Relaxed surfaces of AgCd2Li9 (P-3m1)

Miller indices refer to the conventional cell with roughly a = 4.6 Å, c = 11.4 Å. A slab's termination, or an adsorbate's site, needn't be the most stable one. Unless it was free, the lattice is the bulk crystal's, which may come from another functional.

A (10-14) slab (5 Ag, 10 Cd and 45 Li atoms), relaxed in r2SCAN+rVV10:
60
Lattice="4.6352 0 0 0 19.6558 0 0 0 23.7741" pbc="T T F"
Li 0 8.418 7.045
Li 0 1.694 7.096
Li 0 4.851 7.055
Li 0 11.487 7.146
Li 0 17.749 7.221
Li 0 14.822 7.264
Li 2.318 6.68 7.374
Li 2.318 19.541 7.415
Cd 2.318 3.272 7.477
Cd 2.318 9.949 7.519
Li 2.318 13.128 7.534
Ag 2.318 16.271 7.712
Cd 0 6.64 9.346
Cd 0 19.614 9.416
Ag 0 13.06 9.463
Li 2.318 1.568 9.622
Li 0 3.303 9.588
Li 2.318 5.013 9.559
Li 0 9.899 9.587
Li 2.318 8.255 9.675
Li 2.318 14.62 9.744
Li 0 16.273 9.695
Li 2.318 17.961 9.699
Li 2.318 11.541 9.775
Cd 2.318 3.326 11.78
Li 2.318 6.575 11.77
Li 0 1.574 11.861
Li 0 5.081 11.852
Li 0 8.186 11.871
Ag 2.318 9.818 11.887
Li 0 11.45 11.903
Li 0 14.556 11.922
Li 0 18.063 11.913
Li 2.318 19.646 11.887
Li 2.318 13.062 12.004
Cd 2.318 16.311 11.994
Li 2.318 5.016 14.03
Li 2.318 8.096 13.999
Li 2.318 1.675 14.075
Li 0 3.363 14.079
Li 2.318 11.381 14.099
Li 0 9.738 14.187
Li 2.318 14.623 14.215
Li 0 16.333 14.186
Li 2.318 18.069 14.152
Ag 0 6.577 14.311
Cd 0 0.023 14.358
Cd 0 12.997 14.428
Ag 2.318 3.366 16.062
Li 2.318 6.509 16.24
Cd 2.318 9.687 16.255
Cd 2.318 16.364 16.297
Li 2.318 0.095 16.359
Li 2.318 12.957 16.4
Li 0 4.814 16.51
Li 0 1.887 16.553
Li 0 8.149 16.628
Li 0 11.218 16.729
Li 0 14.785 16.719
Li 0 17.943 16.678

A (01-12) slab (4 Ag, 8 Cd and 36 Li atoms), relaxed in r2SCAN+rVV10 with the first 24 atoms held:
48
Lattice="4.6352 0 0 0 13.8919 0 0 0 25.9148" pbc="T T F"
Li 2.318 4.623 10.519
Li 0 6.949 10.512
Li 2.318 9.315 10.476
Li 0 11.62 10.484
Li 2.318 13.844 10.548
Li 0 2.257 10.556
Cd 0 9.274 12.145
Li 2.318 11.585 12.148
Ag 0 0 12.154
Li 2.318 2.307 12.16
Cd 0 4.618 12.163
Li 2.318 6.946 12.154
Li 2.318 0.048 13.759
Li 0 2.272 13.824
Li 2.318 4.577 13.832
Li 0 6.943 13.795
Li 2.318 9.269 13.788
Li 0 11.635 13.752
Li 0 0.013 15.424
Ag 2.318 2.32 15.43
Li 0 4.627 15.436
Cd 2.318 6.938 15.439
Li 0 9.266 15.43
Cd 2.318 11.594 15.421
Li 0 2.243 7.084
Li 2.318 4.619 7.114
Li 0 6.989 7.087
Li 2.318 9.38 7.174
Li 2.318 13.763 7.188
Li 0 11.58 7.273
Cd 2.318 2.27 8.804
Cd 2.318 6.962 8.8
Li 0 4.594 8.939
Ag 2.318 11.586 8.866
Li 0 0.018 8.986
Li 0 9.265 8.975
Li 2.318 0.109 17.096
Li 0 2.354 17.057
Li 2.318 4.556 17.076
Li 0 6.902 17.133
Li 0 11.594 17.133
Li 2.318 9.246 17.155
Ag 0 4.606 18.477
Cd 0 0.02 18.685
Cd 0 9.271 18.703
Li 2.318 2.398 19.042
Li 2.318 6.808 19.001
Li 2.318 11.645 19.058

A (11-20) slab (5 Ag, 10 Cd and 45 Li atoms), relaxed in r2SCAN+rVV10:
60
Lattice="8.0284 0 0 0 11.3371 0 0 0 23.6704" pbc="T T F"
Li 3.97 2.667 7.033
Li 6.799 4.768 6.992
Li 1.23 6.569 6.992
Li 4.059 8.67 7.033
Li 1.479 0.951 7.215
Li 6.55 10.386 7.215
Li 4.014 5.669 7.298
Li 6.773 1.877 7.399
Li 1.256 9.46 7.399
Cd 1.37 3.778 7.464
Cd 6.658 7.559 7.464
Ag 4.014 0 7.62
Cd 5.412 3.75 9.315
Cd 2.616 7.587 9.315
Ag 0 0 9.399
Li 0 5.669 9.539
Li 5.429 0.9 9.624
Li 2.777 1.895 9.585
Li 0.043 2.728 9.64
Li 2.761 4.753 9.597
Li 5.268 6.584 9.597
Li 7.985 8.609 9.64
Li 5.251 9.442 9.585
Li 2.6 10.438 9.624
Ag 4.014 0 11.835
Li 1.318 0.888 11.835
Li 6.698 1.872 11.835
Li 4.127 2.85 11.835
Cd 1.375 3.803 11.835
Li 6.634 4.66 11.835
Li 4.014 5.669 11.835
Li 1.395 6.678 11.835
Cd 6.653 7.534 11.835
Li 3.901 8.488 11.835
Li 1.33 9.465 11.835
Li 6.711 10.449 11.835
Li 5.429 0.9 14.047
Li 0.043 2.728 14.03
Li 7.985 8.609 14.03
Li 2.6 10.438 14.047
Li 2.777 1.895 14.085
Li 2.761 4.753 14.073
Li 0 5.669 14.132
Li 5.268 6.584 14.073
Li 5.251 9.442 14.085
Ag 0 0 14.272
Cd 5.412 3.75 14.356
Cd 2.616 7.587 14.356
Ag 4.014 0 16.05
Cd 1.37 3.778 16.207
Cd 6.658 7.559 16.207
Li 6.773 1.877 16.271
Li 1.256 9.46 16.271
Li 4.014 5.669 16.372
Li 1.479 0.951 16.456
Li 6.55 10.386 16.456
Li 3.97 2.667 16.637
Li 4.059 8.67 16.637
Li 6.799 4.768 16.678
Li 1.23 6.569 16.678

A (10-11) slab (6 Ag, 12 Cd and 54 Li atoms), relaxed in r2SCAN+rVV10:
72
Lattice="9.2704 0 0 2.3176 12.0268 0 0 0 25.7591" pbc="T T F"
Li 9.298 5.426 7.318
Li 2.371 1.147 7.446
Li 6.933 1.149 7.421
Li 2.637 4.047 8.035
Li 4.654 8.279 7.999
Li 9.29 8.602 7.993
Li 6.717 4.037 8.108
Li 6.97 11.388 8.151
Li 2.329 11.604 8.241
Cd 9.326 2.633 8.772
Cd 7.118 6.759 9.046
Cd 4.642 2.301 9.057
Cd 2.189 6.722 9.059
Ag 4.653 10.75 9.394
Ag 9.274 10.855 9.456
Li 4.663 5.39 9.76
Li 9.263 5.218 9.985
Li 2.339 9.373 10.011
Li 7.107 1.397 10.118
Li 6.942 9.354 10.124
Li 2.214 1.289 10.158
Li 9.304 8.053 10.845
Li 2.395 4.017 10.923
Li 4.604 8.015 10.859
Li 6.89 4.054 11.025
Li 6.989 12.004 11.01
Li 2.304 11.894 11.118
Li 4.63 2.631 11.947
Li 9.292 2.654 11.856
Li 2.312 6.736 11.904
Li 6.956 6.775 11.89
Li 4.677 10.618 12.071
Li 9.238 10.609 12.102
Cd 4.644 5.344 12.743
Cd 9.253 5.328 12.806
Ag 2.322 9.352 12.826
Ag 6.948 9.342 12.933
Cd 2.309 1.323 13.016
Cd 6.971 1.339 12.953
Li 4.593 8.076 13.688
Li 9.303 8.085 13.657
Li 2.322 4.036 13.812
Li 6.931 4.013 13.903
Li 2.314 11.919 13.869
Li 6.959 11.958 13.855
Li 6.966 6.801 14.641
Li 9.333 2.614 14.734
Li 2.282 6.69 14.749
Li 4.558 2.651 14.837
Li 9.236 10.641 14.914
Li 4.666 10.679 14.9
Li 9.116 5.271 15.642
Li 4.739 5.379 15.602
Li 2.328 9.34 15.635
Li 6.932 9.321 15.748
Li 6.96 1.45 15.774
Li 2.29 1.277 15.999
Ag 9.267 7.84 16.303
Ag 4.617 7.944 16.366
Cd 2.311 4.367 16.702
Cd 11.423 11.935 16.713
Cd 7.081 11.973 16.7
Cd 6.897 4.035 16.987
Li 6.942 7.09 17.518
Li 2.301 7.306 17.608
Li 4.316 2.621 17.724
Li 9.506 2.631 17.651
Li 9.25 10.093 17.766
Li 4.616 10.415 17.76
Li 4.581 5.521 18.313
Li 9.29 5.518 18.338
Li 6.926 1.242 18.441

A (11-26) slab (7 Ag, 14 Cd and 63 Li atoms), relaxed in r2SCAN+rVV10 with the first 36 atoms held:
84
Lattice="8.0284 0 0 0 17.9415 0 0 0 23.9847" pbc="T T F"
Li 1.338 13.114 10.139
Li 0 16.096 10.129
Li 6.69 1.185 10.178
Li 5.352 4.183 10.187
Li 4.014 7.213 10.236
Li 2.676 10.195 10.226
Li 4.014 1.786 10.915
Cd 2.676 4.786 10.927
Li 1.338 7.773 10.923
Ag 0 10.756 10.915
Li 6.69 13.74 10.906
Cd 5.352 16.727 10.903
Li 5.352 11.318 11.604
Li 4.014 14.3 11.593
Li 2.676 17.33 11.642
Li 1.338 2.387 11.652
Li 0 5.417 11.7
Li 6.69 8.399 11.69
Cd 6.69 2.99 12.391
Li 5.352 5.977 12.387
Ag 4.014 8.96 12.379
Li 2.676 11.944 12.371
Cd 1.338 14.931 12.367
Li 0 17.931 12.379
Li 5.352 0.59 13.116
Li 1.338 9.522 13.068
Li 0 12.504 13.058
Li 6.69 15.534 13.107
Li 4.014 3.62 13.165
Li 2.676 6.602 13.155
Ag 0 7.164 13.844
Li 6.69 10.147 13.835
Cd 5.352 13.134 13.832
Li 4.014 16.135 13.844
Cd 2.676 1.193 13.856
Li 1.338 4.18 13.852
Li 0.316 1.915 7.125
Li 7.046 4.891 7.126
Li 5.729 8.012 7.121
Li 4.371 10.982 7.212
Li 1.56 16.728 7.196
Li 2.872 13.859 7.275
Cd 5.633 2.503 8.026
Li 4.216 5.526 7.996
Cd 2.989 8.53 8.038
Li 1.514 11.397 7.998
Li 6.792 17.369 8.015
Ag 0.243 14.415 8.154
Li 4.004 0.107 8.568
Li 2.807 2.959 8.587
Li 1.401 6.142 8.591
Li 5.443 14.778 8.592
Li 0.138 8.968 8.686
Li 6.75 12.048 8.693
Cd 1.33 0.593 9.405
Cd 6.713 6.595 9.408
Ag 4.014 12.521 9.425
Li 0.09 3.646 9.533
Li 5.437 9.591 9.544
Li 2.713 15.537 9.546
Li 5.33 7.644 14.531
Li 3.899 10.75 14.525
Li 0.006 1.708 14.571
Li 6.631 4.909 14.6
Li 2.648 13.583 14.598
Li 1.217 16.806 14.587
Ag 3.812 5.348 15.15
Cd 1.103 11.204 15.258
Li 7.948 14.246 15.346
Cd 6.501 17.246 15.273
Li 5.392 2.427 15.419
Li 2.546 8.303 15.369
Li 2.484 3.004 16.143
Li 1.088 5.83 16.118
Li 7.696 8.738 16.149
Li 6.41 11.775 16.216
Li 5.093 14.843 16.225
Li 3.782 17.845 16.205
Ag 7.798 3.453 16.47
Cd 4.905 9.34 16.674
Cd 2.273 15.389 16.653
Li 0.543 0.361 17.007
Li 5.667 6.132 17.005
Li 3.186 12.113 17.029

A (11-22) slab (5 Ag, 10 Cd and 45 Li atoms), relaxed in r2SCAN+rVV10:
60
Lattice="8.0284 0 0 0 12.2481 0 0 0 25.1784" pbc="T T F"
Li 0.304 2.301 7.089
Li 3.151 8.979 7.416
Li 2.999 4.255 7.676
Cd 5.798 3.499 7.875
Li 6.688 10.398 7.868
Li 5.368 6.309 8.286
Li 0.272 5.213 8.382
Li 1.505 11.867 8.523
Ag 4.212 11.137 8.757
Li 3.982 1.571 8.906
Li 6.771 0.785 9.179
Cd 2.733 6.811 9.179
Li 0.172 8.114 9.166
Cd 1.459 2.533 9.599
Li 5.268 8.749 9.837
Li 6.94 3.494 10.215
Li 2.575 9.56 10.19
Li 4.134 4.282 10.317
Ag 7.975 10.535 10.424
Li 1.455 5.1 10.93
Cd 6.72 6.206 10.9
Li 2.759 0.001 11.011
Li 5.471 11.3 10.998
Li 0.162 0.853 11.573
Cd 5.343 1.77 11.681
Li 4.045 6.977 11.653
Li 1.218 7.735 11.79
Li 2.66 2.569 12.256
Li 6.702 8.794 12.311
Li 0 3.493 12.589
Ag 4.014 9.617 12.589
Li 5.368 4.417 12.922
Li 1.326 10.44 12.867
Li 6.811 11.499 13.389
Li 3.983 0.008 13.526
Cd 2.686 5.216 13.497
Li 7.866 6.133 13.605
Li 6.573 1.886 14.248
Li 5.269 6.985 14.168
Li 2.557 7.933 14.181
Cd 1.309 0.779 14.278
Ag 0.054 8.699 14.754
Li 3.895 2.704 14.861
Li 1.089 3.492 14.964
Li 5.454 9.674 14.988
Li 2.761 10.485 15.341
Cd 6.57 4.453 15.579
Cd 5.296 0.175 15.999
Li 1.257 6.2 15.999
Li 7.856 11.119 16.012
Li 4.046 5.415 16.272
Ag 3.817 8.096 16.421
Li 6.523 7.366 16.656
Li 7.756 1.772 16.796
Li 2.661 0.676 16.893
Cd 2.23 3.487 17.303
Li 1.34 8.835 17.311
Li 5.03 2.731 17.502
Li 4.877 10.255 17.762
Li 7.725 4.684 18.09

A (11-22) slab (8 Ag, 16 Cd and 72 Li atoms), relaxed in r2SCAN+rVV10:
96
Lattice="8.0284 0 0 0 12.2481 0 0 0 31.6141" pbc="T T F"
Li 0.2 2.302 7.046
Li 3.08 9.016 7.415
Li 2.944 4.277 7.686
Cd 5.757 3.53 7.93
Li 6.672 10.405 7.899
Li 0.202 5.245 8.334
Li 5.337 6.372 8.272
Li 1.455 11.923 8.58
Ag 4.166 11.189 8.743
Li 3.919 1.632 9.048
Li 6.658 0.811 9.142
Cd 2.714 6.848 9.198
Li 0.153 8.141 9.205
Cd 1.344 2.562 9.545
Li 5.207 8.796 9.83
Li 2.54 9.613 10.197
Li 6.871 3.518 10.298
Li 4.081 4.389 10.294
Ag 7.941 10.546 10.478
Li 1.339 5.118 10.853
Cd 6.704 6.261 10.872
Li 5.396 11.322 10.996
Li 2.718 0.003 11.14
Li 0.073 0.857 11.484
Li 4.055 7.018 11.666
Cd 5.329 1.778 11.802
Li 1.305 7.753 11.849
Li 2.663 2.646 12.109
Li 6.707 8.777 12.259
Ag 4.013 9.582 12.608
Li 0.042 3.453 12.713
Li 5.374 4.495 12.856
Li 1.373 10.379 12.951
Cd 2.627 5.24 13.35
Li 6.812 11.374 13.297
Li 7.909 6.155 13.585
Li 4.069 12.179 13.639
Cd 1.385 0.841 14.001
Li 5.337 7.08 14.147
Li 6.683 1.718 14.363
Li 2.632 7.917 14.407
Li 4.021 2.677 14.638
Ag 7.994 8.685 14.762
Li 5.37 9.633 15.025
Li 1.304 3.457 15.135
Cd 6.647 4.365 15.424
Li 2.751 10.492 15.522
Li 3.981 5.323 15.843
Li 0.033 11.279 15.771
Li 1.263 6.11 16.092
Cd 5.395 12.238 16.19
Li 2.71 0.897 16.479
Li 6.673 6.97 16.589
Ag 4.049 7.917 16.852
Li 8.022 1.678 16.976
Li 1.382 8.686 17.207
Li 5.36 2.636 17.251
Li 6.705 9.523 17.467
Cd 2.629 3.513 17.613
Li 7.974 4.423 17.975
Li 4.134 10.447 18.029
Li 5.231 5.229 18.317
Cd 1.388 11.362 18.264
Li 2.641 6.224 18.664
Li 6.669 12.108 18.758
Li 3.972 0.902 18.901
Ag 0.001 7.02 19.006
Li 5.336 7.825 19.355
Li 1.352 1.708 19.505
Cd 6.713 2.577 19.813
Li 2.709 8.849 19.765
Li 7.987 9.585 19.948
Li 3.942 3.497 20.13
Li 1.296 4.351 20.474
Li 6.646 5.28 20.618
Cd 5.338 10.341 20.742
Li 2.675 11.484 20.761
Ag 4.102 6.056 21.136
Li 5.172 0.836 21.316
Li 7.962 12.214 21.32
Li 1.474 6.989 21.418
Li 6.835 7.807 21.785
Cd 2.67 1.792 22.069
Li 3.861 8.461 22.41
Cd 1.3 9.754 22.416
Li 5.384 3.543 22.472
Li 0.095 2.722 22.566
Ag 7.877 5.414 22.871
Li 2.559 4.679 23.034
Li 6.705 10.231 23.342
Li 3.812 11.358 23.28
Cd 6.285 0.824 23.684
Li 5.371 6.197 23.715
Li 1.07 0.078 23.928
Li 0.934 7.587 24.199
Li 3.814 2.052 24.568

A (12-32) slab (7 Ag, 14 Cd and 63 Li atoms), relaxed in r2SCAN+rVV10 with the first 36 atoms held:
84
Lattice="12.2481 0 0 -3.5083 11.7511 0 0 0 23.9485" pbc="T T F"
Li 7.004 1.177 10.148
Li 8.794 9.025 10.135
Li 6.18 10.987 10.131
Li 4.367 3.132 10.151
Li 1.682 5.073 10.167
Li -0.931 7.035 10.164
Cd 4.361 0.388 10.886
Li 1.739 2.348 10.885
Ag -0.877 4.309 10.882
Li 8.755 6.27 10.879
Cd 6.133 8.23 10.878
Li 3.493 10.185 10.882
Li 11.425 1.583 11.6
Li 8.811 3.545 11.597
Li 6.127 5.486 11.613
Li 3.49 7.441 11.616
Li 0.805 9.382 11.633
Li -1.809 11.344 11.629
Cd 8.765 0.788 12.344
Li 6.124 2.743 12.348
Ag -1.754 8.618 12.348
Li 7.878 10.58 12.345
Cd 3.483 4.697 12.352
Li 0.862 6.657 12.35
Li 6.121 -0.001 13.082
Li 3.437 1.94 13.098
Li 0.823 3.902 13.095
Li -1.7 5.892 13.066
Li 7.934 7.854 13.063
Li 5.25 9.795 13.079
Ag 0.877 1.176 13.813
Li 10.509 3.137 13.81
Cd 7.887 5.097 13.809
Li 5.247 7.052 13.813
Cd 2.606 9.006 13.817
Li -0.015 10.966 13.816
Li 8.137 2.613 7.101
Li 5.396 4.588 7.094
Li 2.799 6.519 7.095
Li 0.042 8.44 7.145
Li 10.751 0.652 7.212
Li -2.473 10.359 7.249
Li 5.328 1.696 7.959
Cd 2.74 3.734 8.006
Li 0.076 5.573 7.968
Li 7.101 9.53 8.006
Cd 4.528 11.573 8.009
Ag 9.794 7.663 8.147
Li 7.178 6.661 8.533
Li 1.823 10.545 8.549
Li 2.502 0.856 8.599
Li 9.63 4.83 8.617
Li 4.339 8.718 8.572
Li 0.068 2.721 8.677
Cd 6.987 3.909 9.362
Cd 1.714 7.808 9.374
Ag 8.739 11.729 9.414
Li 9.67 2.029 9.527
Li 4.405 5.924 9.5
Li -0.872 9.792 9.525
Li 10.647 0.297 14.532
Li 7.78 2.374 14.526
Li 5.299 4.198 14.519
Li -0.03 8.141 14.504
Li -2.685 10.225 14.481
Li 2.437 6.267 14.563
Ag -0.124 5.326 15.098
Cd 5.143 1.42 15.231
Cd 6.886 9.245 15.221
Li 2.581 3.461 15.304
Li 4.318 11.312 15.342
Li 9.633 7.478 15.38
Li 2.414 0.535 16.073
Li -0.102 2.589 16.074
Li 9.628 4.573 16.142
Li 6.877 6.48 16.183
Li 4.191 8.381 16.188
Li 1.48 10.331 16.164
Ag -1.124 9.55 16.453
Cd 9.435 1.672 16.581
Cd 4.173 5.532 16.6
Li 0.964 7.037 16.928
Li 6.575 3.256 16.968
Li 8.316 10.986 16.996

A (10-15) slab (6 Ag, 12 Cd and 54 Li atoms), relaxed in r2SCAN+rVV10 with the first 28 atoms held:
72
Lattice="4.6352 0 0 2.3176 23.0516 0 0 0 26.0415" pbc="T T F"
Li 4.635 16.782 10.831
Li 2.318 18.383 10.945
Li 4.635 20.035 11.148
Ag 2.318 21.637 11.264
Li 2.318 0.188 11.38
Li 4.635 1.84 11.584
Li 2.318 3.441 11.698
Cd 4.635 5.097 11.909
Li 2.318 6.731 12.082
Li 4.635 8.364 12.251
Li 2.318 9.996 12.421
Cd 4.635 11.631 12.594
Li 2.318 13.287 12.805
Li 4.635 14.888 12.919
Li 2.318 16.54 13.123
Ag 4.635 18.142 13.239
Li 2.318 19.744 13.354
Li 4.635 21.396 13.558
Li 2.318 22.997 13.672
Cd 2.318 1.601 13.883
Li 4.635 3.236 14.056
Li 2.318 4.868 14.226
Li 4.635 6.501 14.396
Cd 2.318 8.136 14.568
Li 4.635 9.792 14.779
Li 2.318 11.393 14.893
Li 4.635 13.045 15.097
Ag 2.318 14.647 15.213
Li 2.318 3.588 7.22
Li 2.318 6.885 7.307
Ag 4.635 5.505 7.69
Li 2.318 10.539 7.652
Li 4.635 8.726 7.783
Li 2.318 13.667 7.969
Cd 4.635 12.069 8.213
Li 2.318 17.163 8.293
Li 4.635 15.385 8.47
Cd 4.635 18.672 8.804
Li 2.318 20.285 8.814
Li 4.635 0.69 8.963
Li 4.635 21.955 9.057
Li 4.635 3.564 9.381
Ag 2.318 2.029 9.489
Li 2.318 5.275 9.563
Li 4.635 6.951 9.846
Cd 2.318 8.594 9.776
Li 4.635 10.176 10.183
Li 2.318 11.881 10.302
Li 4.635 13.54 10.533
Cd 2.318 15.164 10.463
Li 4.635 16.212 15.243
Li 2.318 17.912 15.487
Li 4.635 19.528 15.556
Li 4.635 22.745 15.93
Cd 2.318 21.124 15.996
Li 4.635 1.328 16.153
Li 2.318 3.092 16.34
Li 2.318 6.27 16.544
Cd 4.635 4.701 16.678
Li 4.635 7.832 16.945
Ag 4.635 11.221 16.941
Li 2.318 9.656 17.131
Li 2.318 12.67 17.365
Li 4.635 14.421 17.379
Li 2.318 16.046 17.624
Cd 4.635 17.646 17.573
Li 4.635 20.902 17.953
Li 2.318 19.133 18.156
Cd 2.318 1.158 18.253
Li 2.318 22.614 18.499
Li 4.635 2.682 18.722
Li 2.318 4.625 18.729

A (01-14) slab (5 Ag, 10 Cd and 45 Li atoms), relaxed in r2SCAN+rVV10:
60
Lattice="4.6352 0 0 0 19.6558 0 0 0 25.2963" pbc="T T F"
Li 0 10.403 6.988
Li 2.318 7.425 7.086
Li 2.318 16.477 7.158
Cd 0 1.863 7.411
Li 0 4.949 7.693
Li 2.318 19.496 7.792
Li 0 14.343 8.094
Ag 2.318 9.752 8.446
Li 2.318 2.9 8.493
Cd 0 17.23 8.71
Li 0 7.902 8.863
Li 2.318 12.396 8.865
Cd 2.318 5.602 9.353
Li 0 0.255 9.541
Li 0 10.612 9.744
Li 2.318 15.195 9.772
Li 0 3.244 10.164
Li 2.318 17.958 10.29
Li 2.318 8.172 10.493
Ag 0 13.171 10.542
Cd 2.318 1.155 10.862
Li 0 6.014 11.013
Li 0 15.816 11.172
Li 2.318 10.872 11.357
Li 2.318 3.896 11.636
Li 0 18.485 11.883
Cd 0 8.776 11.99
Li 2.318 13.584 12.002
Li 0 1.566 12.458
Li 2.318 6.549 12.648
Ag 2.318 16.377 12.648
Li 0 11.532 12.838
Cd 0 4.321 13.307
Li 2.318 19.169 13.294
Li 0 14.268 13.413
Li 2.318 9.202 13.66
Li 2.318 2.225 13.939
Li 0 16.938 14.125
Li 0 7.083 14.283
Cd 2.318 11.943 14.435
Li 2.318 4.925 14.804
Ag 0 19.582 14.754
Li 2.318 14.795 15.006
Li 0 9.854 15.132
Li 2.318 17.558 15.524
Li 0 2.485 15.552
Li 0 12.842 15.756
Cd 2.318 7.496 15.944
Li 2.318 0.701 16.431
Li 0 5.195 16.434
Cd 0 15.524 16.587
Ag 2.318 3.346 16.85
Li 2.318 10.197 16.803
Li 0 18.41 17.202
Li 2.318 13.257 17.504
Li 0 8.148 17.603
Cd 0 11.235 17.885
Li 2.318 16.276 18.138
Li 2.318 5.673 18.211
Li 0 2.695 18.308

A (10-15) slab (6 Ag, 12 Cd and 54 Li atoms), relaxed in r2SCAN+rVV10 with the first 26 atoms held:
72
Lattice="4.6352 0 0 2.3176 23.0516 0 0 0 26.1318" pbc="T T F"
Li 4.635 16.782 11.035
Li 2.318 18.383 11.148
Li 4.635 20.035 11.352
Ag 2.318 21.637 11.468
Li 2.318 0.188 11.584
Li 4.635 1.84 11.788
Li 2.318 3.441 11.902
Cd 4.635 5.097 12.113
Li 2.318 6.731 12.286
Li 4.635 8.364 12.455
Li 2.318 9.996 12.625
Cd 4.635 11.631 12.798
Li 2.318 13.287 13.009
Li 4.635 14.888 13.123
Li 2.318 16.54 13.327
Ag 4.635 18.142 13.443
Li 2.318 19.744 13.558
Li 4.635 21.396 13.762
Li 2.318 22.997 13.876
Cd 2.318 1.601 14.087
Li 4.635 3.236 14.26
Li 2.318 4.868 14.43
Li 4.635 6.501 14.599
Cd 2.318 8.136 14.772
Li 4.635 9.792 14.983
Li 2.318 11.393 15.097
Li 4.639 1.854 7.359
Li 2.322 3.892 7.404
Li 2.323 6.943 7.557
Ag 4.641 5.438 7.879
Li 2.324 10.568 7.871
Li 4.64 8.748 7.986
Li 2.321 13.681 8.176
Cd 4.64 12.092 8.422
Li 2.322 17.179 8.5
Li 4.639 15.391 8.661
Li 4.639 22.092 8.889
Cd 4.637 18.679 8.995
Li 2.32 20.314 9.023
Ag 2.321 1.937 9.379
Li 4.639 0.444 9.627
Li 4.639 3.534 9.623
Li 2.321 5.305 9.833
Li 4.639 6.943 10.025
Cd 2.321 8.61 10.003
Li 4.637 10.182 10.387
Li 2.319 11.891 10.513
Li 4.638 13.547 10.743
Cd 2.32 15.167 10.671
Li 4.636 13.089 15.219
Li 4.637 16.236 15.443
Ag 2.319 14.649 15.571
Li 2.319 17.905 15.744
Li 4.639 19.533 15.74
Li 4.638 22.74 16.108
Cd 2.321 21.137 16.216
Li 4.639 1.363 16.41
Li 2.32 3.105 16.614
Cd 4.637 4.659 16.603
Li 4.637 7.902 16.978
Li 2.319 6.116 17.131
Ag 4.636 11.246 17.104
Li 2.32 9.681 17.342
Li 4.636 14.431 17.517
Li 2.318 12.675 17.605
Cd 4.635 17.673 17.785
Li 2.319 16.066 17.967
Li 4.637 20.891 18.151
Cd 2.32 1.11 18.44
Li 2.318 19.156 18.391
Li 2.32 22.638 18.737
Li 4.636 2.985 18.907

A (10-13) slab (8 Ag, 16 Cd and 72 Li atoms), relaxed in r2SCAN+rVV10 with the first 34 atoms held:
96
Lattice="9.2704 0 0 2.3176 16.5395 0 0 0 25.4063" pbc="T T F"
Li 4.635 11.008 10.861
Li 9.27 11.008 10.861
Li 2.318 9.355 11.057
Li 6.953 9.355 11.057
Ag 4.635 7.771 11.327
Ag 9.27 7.771 11.327
Li 2.318 6.188 11.597
Li 6.953 6.188 11.597
Li 4.635 4.535 11.794
Li 9.27 4.535 11.794
Li 2.318 2.953 12.066
Li 6.953 2.953 12.066
Cd 4.635 1.294 12.256
Cd 9.27 1.294 12.256
Li 4.635 16.206 12.478
Li 9.27 16.206 12.478
Li 2.318 14.579 12.703
Li 6.953 14.579 12.703
Li 4.635 12.953 12.928
Li 9.27 12.953 12.928
Cd 2.318 11.325 13.15
Cd 6.953 11.325 13.15
Li 4.635 9.667 13.341
Li 9.27 9.667 13.341
Li 2.318 8.085 13.613
Li 6.953 8.085 13.613
Li 4.635 6.432 13.809
Li 9.27 6.432 13.809
Ag 2.318 4.848 14.079
Ag 6.953 4.848 14.079
Li 4.635 3.265 14.349
Li 9.27 3.265 14.349
Li 2.318 1.612 14.545
Li 6.953 1.612 14.545
Li 2.651 2.443 7.35
Li 6.579 2.454 7.351
Li 9.253 4.084 7.42
Cd 9.25 1.086 7.735
Li 4.431 15.735 7.672
Li 9.445 15.735 7.67
Cd 4.619 0.479 7.986
Li 4.691 12.11 8.22
Li 9.194 12.104 8.218
Li 6.942 14.046 8.208
Li 2.307 13.758 8.291
Li 9.296 9.129 8.784
Li 4.589 9.166 8.793
Ag 6.943 10.677 8.872
Ag 2.307 10.777 8.886
Li 4.64 5.645 9.111
Li 2.346 7.376 9.105
Li 6.899 7.441 9.092
Cd 2.213 4.285 9.518
Cd 7.041 4.274 9.526
Li 9.246 5.963 9.49
Li 4.621 2.729 9.689
Li 9.27 2.678 9.837
Li 2.34 1.021 9.968
Li 6.915 1.027 9.961
Li 2.309 15.923 10.129
Cd 4.628 14.269 10.217
Cd 9.269 14.26 10.221
Li 6.952 15.829 10.369
Li 6.947 12.631 10.646
Li 2.32 12.653 10.73
Li 6.951 16.506 14.676
Li 2.324 16.528 14.76
Li 2.318 13.33 15.037
Cd 4.642 14.89 15.189
Cd 9.272 14.899 15.185
Li 6.961 13.236 15.278
Li 4.613 11.599 15.438
Li 9.308 11.592 15.445
Li 6.953 9.941 15.569
Li 2.332 9.891 15.717
Li 6.977 6.656 15.916
Cd 4.74 8.335 15.889
Cd 9.182 8.345 15.88
Li 4.606 5.243 16.301
Li 9.324 5.179 16.314
Li 2.312 6.974 16.295
Ag 4.646 1.843 16.521
Ag 9.28 1.942 16.534
Li 2.364 3.454 16.613
Li 6.927 3.49 16.622
Li 6.963 15.401 17.115
Li 2.262 0.509 17.186
Li 7.029 0.516 17.188
Li 2.329 15.113 17.198
Cd 2.334 12.14 17.42
Cd 6.973 11.534 17.671
Li 4.84 13.424 17.735
Li 9.096 13.424 17.737
Li 6.97 8.536 17.986
Li 4.302 10.177 18.056
Li 9.644 10.166 18.055

A (0001) slab (1 Ag, 2 Cd and 9 Li atoms), relaxed in r2SCAN+rVV10 with the first 4 atoms held:
12
Lattice="4.6352 0 0 -2.3176 4.0142 0 0 0 24.747" pbc="T T F"
Li 0 0 10.854
Cd 2.318 1.338 11.852
Li 0 2.676 12.806
Li 0 0 13.757
Li 0 2.676 7.031
Ag 0 0 8.248
Li 2.318 1.338 8.759
Li 0 2.676 9.877
Li 2.318 1.338 14.723
Cd 0 2.676 15.752
Li 0 0 16.497
Li 2.318 1.338 17.583
